Relaxed structures: In0.1875Ga0.8125As0.625Sb0.375/AlAs0.4375Sb0.5625 on InP(001)

Each layer is strained to the substrate's lattice, and an alloy is one quasirandom cell.

A superlattice of the two layers (Al24As26Ga19In5Sb22), relaxed in r2SCAN:
96
Lattice="8.3226 0 0 0 8.3226 0 0 0 35.7455" pbc="T T T"
Ga 0.011 4.092 0.826
Ga 4.143 4.167 0.823
In 8.298 0.068 0.886
In 4.186 8.294 0.911
As 2.102 4.148 2.22
As 6.212 4.15 2.229
As 2.081 8.311 2.422
As 6.24 8.315 2.493
Ga 2.168 2.118 3.653
Ga 6.131 2.135 3.719
Ga 2.085 6.183 3.681
Ga 6.233 6.171 3.743
As 4.114 2.095 5.149
Sb 0.021 2.175 5.124
As 0.034 6.125 5.058
As 4.123 6.218 5.112
Ga 4.077 4.171 6.516
Ga 4.087 8.307 6.525
Ga 0.111 4.276 6.636
In 0.096 8.192 6.642
As 2.131 4.2 8.031
Sb 6.22 4.208 8.034
As 2.223 8.286 8.152
Sb 6.127 8.283 8.174
Ga 2.121 2.127 9.423
Ga 2.2 6.191 9.533
Ga 6.242 2.137 9.593
Ga 6.108 6.185 9.717
Sb 0.058 2.166 11.066
Sb 4.134 2.192 11.092
As 4.108 6.121 11.097
Sb 0.033 6.17 11.065
In 4.128 8.22 12.628
Ga 0.02 4.178 12.749
Ga 4.139 4.262 12.688
In 0.026 0.002 12.771
As 2.109 4.205 14.126
As 6.211 4.203 14.107
As 6.19 8.297 14.222
As 2.13 8.296 14.287
Ga 2.18 2.125 15.496
Ga 6.132 2.097 15.481
Ga 2.101 6.215 15.613
Ga 6.22 6.243 15.593
Sb 8.317 2.094 16.938
As 4.155 2.087 16.962
As 4.16 6.242 17.018
As 0.002 6.259 16.959
Al 4.174 4.143 18.337
Al 4.084 0.023 18.386
Al 8.302 4.283 18.388
Al 0.08 8.233 18.435
As 2.086 0.013 19.872
Sb 6.238 0.007 19.948
Sb 2.086 4.159 19.914
Sb 6.232 4.153 19.983
Al 2.1 6.36 21.347
Al 2.001 1.976 21.403
Al 6.212 6.252 21.544
Al 6.355 2.067 21.59
As 0.083 2.058 22.969
Sb 4.111 2.063 23.003
Sb 0.064 6.254 23.008
Sb 4.083 6.261 23.062
Al 0.109 0.117 24.49
Al 0.122 4.035 24.472
Al 4.036 0.019 24.641
Al 4.022 4.143 24.616
As 2.024 0.038 26.04
Sb 6.279 0.041 26.014
As 2.024 4.119 26.048
Sb 6.276 4.121 26.027
Al 1.975 6.248 27.366
Al 2.059 2.07 27.472
Al 6.373 6.263 27.561
Al 6.241 2.058 27.669
As 4.089 2.039 28.928
As 0.054 2.052 28.933
As 0.078 6.276 28.94
Sb 4.111 6.268 28.945
Al 0.042 4.156 30.234
Al 0.112 0.015 30.369
Al 4.119 4.03 30.354
Al 4.027 0.119 30.487
Sb 6.285 4.105 31.829
Sb 6.274 0.05 31.906
Sb 2.034 4.127 31.919
As 2.023 0.063 31.952
Al 2.056 6.341 33.341
Al 6.249 6.208 33.385
Al 1.947 2.015 33.5
Al 6.389 2.112 33.549
Sb 4.143 6.181 34.917
As 0.016 2.149 35.036
Sb 4.159 2.126 34.954
Sb 0.001 6.18 34.976
